Relaxed structures: P63/mmc InSe(0001) on Fm-3m CdO(100)

5 cells of InSe(0001) on 6 of CdO(100), with [1-100] along [011]; the film is strained by −0.8% and −4.6% in the plane and +1.7% along its normal. The learned potential PET-MAD placed the film on the substrate, for up to three pairs of terminations. DFT then relaxed up to 6 Å on each side of the interface, with the rest of the substrate held and the rest of the film rigid, and the same atoms of each slab alone.

The interface (60 Cd, 30 In, 60 O and 30 Se atoms), relaxed in r2SCAN+rVV10:
180
Lattice="-6.6548 0 0 -3.3274 -9.9822 0 0 0 60.48" pbc="T T F"
Cd -8.318 -8.32 6.894
Cd -4.99 -8.32 6.894
O -6.655 -6.656 6.886
O -3.328 -6.656 6.886
Cd -8.318 -4.993 6.894
Cd -4.99 -4.993 6.894
O -6.655 -3.329 6.886
O -3.328 -3.329 6.886
Cd -4.99 -1.665 6.894
Cd -1.663 -1.665 6.894
O -3.328 -0.001 6.886
O 0 -0.001 6.886
O -8.322 -8.32 9.23
O -4.995 -8.32 9.23
Cd -6.657 -6.657 9.218
Cd -3.33 -6.657 9.218
O -4.995 -4.993 9.23
O -1.668 -4.993 9.23
Cd -6.657 -3.33 9.218
Cd -3.33 -3.33 9.218
O -4.995 -1.665 9.23
O -1.668 -1.665 9.23
Cd -3.33 -0.002 9.218
Cd -0.003 -0.002 9.218
Cd -8.319 -8.319 11.558
Cd -4.991 -8.319 11.558
O -6.655 -6.655 11.558
O -3.327 -6.655 11.558
Cd -4.991 -4.991 11.558
Cd -1.664 -4.991 11.558
O -6.655 -3.327 11.558
O -3.327 -3.327 11.558
Cd -4.991 -1.664 11.558
Cd -1.664 -1.664 11.558
O -3.327 0 11.558
O 0 0 11.558
O -8.319 -8.319 13.911
O -4.991 -8.319 13.911
Cd -6.655 -6.655 13.911
Cd -3.327 -6.655 13.911
O -4.991 -4.991 13.911
O -1.664 -4.991 13.911
Cd -6.655 -3.327 13.911
Cd -3.327 -3.327 13.911
O -4.991 -1.664 13.911
O -1.664 -1.664 13.911
Cd -3.327 0 13.911
Cd 0 0 13.911
Cd -8.319 -8.319 16.264
Cd -4.991 -8.319 16.264
O -6.655 -6.655 16.264
O -3.327 -6.655 16.264
Cd -4.991 -4.991 16.264
Cd -1.664 -4.991 16.264
O -6.655 -3.327 16.264
O -3.327 -3.327 16.264
Cd -4.991 -1.664 16.264
Cd -1.664 -1.664 16.264
O -3.327 0 16.264
O 0 0 16.264
O -8.319 -8.319 18.616
O -4.991 -8.319 18.616
Cd -6.655 -6.655 18.616
Cd -3.327 -6.655 18.616
O -4.991 -4.991 18.616
O -1.664 -4.991 18.616
Cd -6.655 -3.327 18.616
Cd -3.327 -3.327 18.616
O -4.991 -1.664 18.616
O -1.664 -1.664 18.616
Cd -3.327 0 18.616
Cd 0 0 18.616
Cd -8.319 -8.319 20.969
Cd -4.991 -8.319 20.969
O -6.655 -6.655 20.969
O -3.327 -6.655 20.969
Cd -4.991 -4.991 20.969
Cd -1.664 -4.991 20.969
O -6.655 -3.327 20.969
O -3.327 -3.327 20.969
Cd -4.991 -1.664 20.969
Cd -1.664 -1.664 20.969
O -3.327 0 20.969
O 0 0 20.969
O -8.319 -8.319 23.322
O -4.991 -8.319 23.322
Cd -6.655 -6.655 23.322
Cd -3.327 -6.655 23.322
O -4.991 -4.991 23.322
O -1.664 -4.991 23.322
Cd -6.655 -3.327 23.322
Cd -3.327 -3.327 23.322
O -4.991 -1.664 23.322
O -1.664 -1.664 23.322
Cd -3.327 0 23.322
Cd 0 0 23.322
O -6.654 -9.981 25.657
O -3.327 -9.981 25.661
Cd -8.318 -8.317 25.657
Cd -4.991 -8.317 25.656
O -6.654 -6.652 25.66
O -3.327 -6.655 25.662
Cd -4.991 -4.99 25.658
Cd -1.663 -4.99 25.658
O -6.654 -3.325 25.662
O -3.327 -3.328 25.66
Cd -4.99 -1.663 25.656
Cd -1.663 -1.663 25.656
Cd -6.655 -9.98 27.972
Cd -3.327 -9.981 27.976
O -8.312 -8.317 27.995
O -4.995 -8.318 27.995
Cd -3.328 -6.661 27.979
Cd -6.655 -6.646 27.977
O -4.99 -4.99 27.998
O -1.663 -4.989 27.998
Cd -6.655 -3.318 27.979
Cd -3.328 -3.332 27.977
O -4.984 -1.662 27.995
O -1.668 -1.661 27.995
Se -6.614 -7.944 30.929
Se -3.283 -5.948 30.949
Se -3.287 -1.957 30.928
Se -9.933 -9.94 30.966
Se -6.608 -3.952 30.953
In -5.54 -9.943 32.264
In -8.852 -7.933 32.271
In -5.533 -5.963 32.268
In -2.207 -3.938 32.267
In -5.524 -1.964 32.271
In -5.549 -9.939 35.049
In -8.875 -7.944 35.049
In -5.548 -5.945 35.05
In -2.221 -3.952 35.05
In -5.548 -1.953 35.049
Se -9.949 -9.94 36.376
Se -6.621 -7.943 36.376
Se -3.294 -5.947 36.376
Se -6.621 -3.95 36.376
Se -3.294 -1.954 36.376
Se -5.559 -9.934 39.538
Se -8.886 -7.937 39.538
Se -5.559 -5.941 39.538
Se -2.231 -3.945 39.538
Se -5.559 -1.948 39.538
In -9.959 -9.934 40.864
In -6.632 -7.938 40.864
In -3.304 -5.941 40.864
In -6.632 -3.945 40.864
In -3.304 -1.949 40.864
In -9.957 -9.93 43.651
In -6.629 -7.933 43.651
In -3.302 -5.937 43.651
In -6.629 -3.941 43.651
In -3.302 -1.944 43.651
Se -5.554 -9.93 44.977
Se -8.881 -7.934 44.977
Se -5.554 -5.937 44.977
Se -2.227 -3.941 44.977
Se -5.554 -1.944 44.977
Se -9.947 -9.928 48.139
Se -6.62 -7.932 48.139
Se -3.292 -5.935 48.139
Se -6.62 -3.939 48.139
Se -3.292 -1.942 48.139
In -5.546 -9.928 49.466
In -8.873 -7.932 49.466
In -5.546 -5.935 49.466
In -2.219 -3.939 49.466
In -5.546 -1.942 49.466
In -5.545 -9.928 52.249
In -8.872 -7.932 52.249
In -5.545 -5.936 52.249
In -2.218 -3.939 52.249
In -5.545 -1.943 52.249
Se -9.947 -9.93 53.574
Se -6.619 -7.933 53.574
Se -3.292 -5.937 53.574
Se -6.619 -3.94 53.574
Se -3.292 -1.944 53.574

The strained slab of P63/mmc InSe(0001) alone (30 In and 30 Se atoms), relaxed in r2SCAN+rVV10:
60
Lattice="-6.6548 0 0 -3.3274 -9.9822 0 0 0 35.84" pbc="T T F"
Se -9.951 -9.935 6.604
Se -6.624 -7.94 6.606
Se -3.298 -5.943 6.606
Se -6.624 -3.946 6.606
Se -3.296 -1.951 6.605
In -5.549 -9.937 7.931
In -8.877 -7.94 7.931
In -5.551 -5.944 7.931
In -2.223 -3.947 7.931
In -5.549 -1.951 7.931
In -5.551 -9.934 10.713
In -8.879 -7.938 10.714
In -5.551 -5.941 10.713
In -2.224 -3.945 10.714
In -5.551 -1.948 10.714
Se -9.952 -9.934 12.037
Se -6.625 -7.938 12.037
Se -3.297 -5.941 12.037
Se -6.625 -3.945 12.037
Se -3.297 -1.948 12.037
Se -5.562 -9.928 15.2
Se -8.889 -7.932 15.2
Se -5.562 -5.936 15.2
Se -2.235 -3.939 15.2
Se -5.562 -1.943 15.2
In -9.963 -9.929 16.526
In -6.635 -7.933 16.526
In -3.308 -5.936 16.526
In -6.635 -3.94 16.526
In -3.308 -1.943 16.526
In -9.96 -9.925 19.313
In -6.633 -7.928 19.313
In -3.305 -5.932 19.313
In -6.633 -3.935 19.313
In -3.305 -1.939 19.313
Se -5.558 -9.925 20.638
Se -8.885 -7.928 20.638
Se -5.558 -5.932 20.638
Se -2.23 -3.935 20.638
Se -5.558 -1.939 20.638
Se -9.951 -9.923 23.8
Se -6.623 -7.926 23.8
Se -3.296 -5.93 23.8
Se -6.623 -3.933 23.8
Se -3.296 -1.937 23.8
In -5.549 -9.923 25.127
In -8.877 -7.926 25.127
In -5.549 -5.93 25.127
In -2.222 -3.933 25.127
In -5.549 -1.937 25.127
In -5.548 -9.923 27.91
In -8.876 -7.927 27.91
In -5.548 -5.93 27.91
In -2.221 -3.934 27.91
In -5.548 -1.937 27.91
Se -9.95 -9.924 29.236
Se -6.622 -7.928 29.236
Se -3.295 -5.931 29.236
Se -6.622 -3.935 29.236
Se -3.295 -1.938 29.236
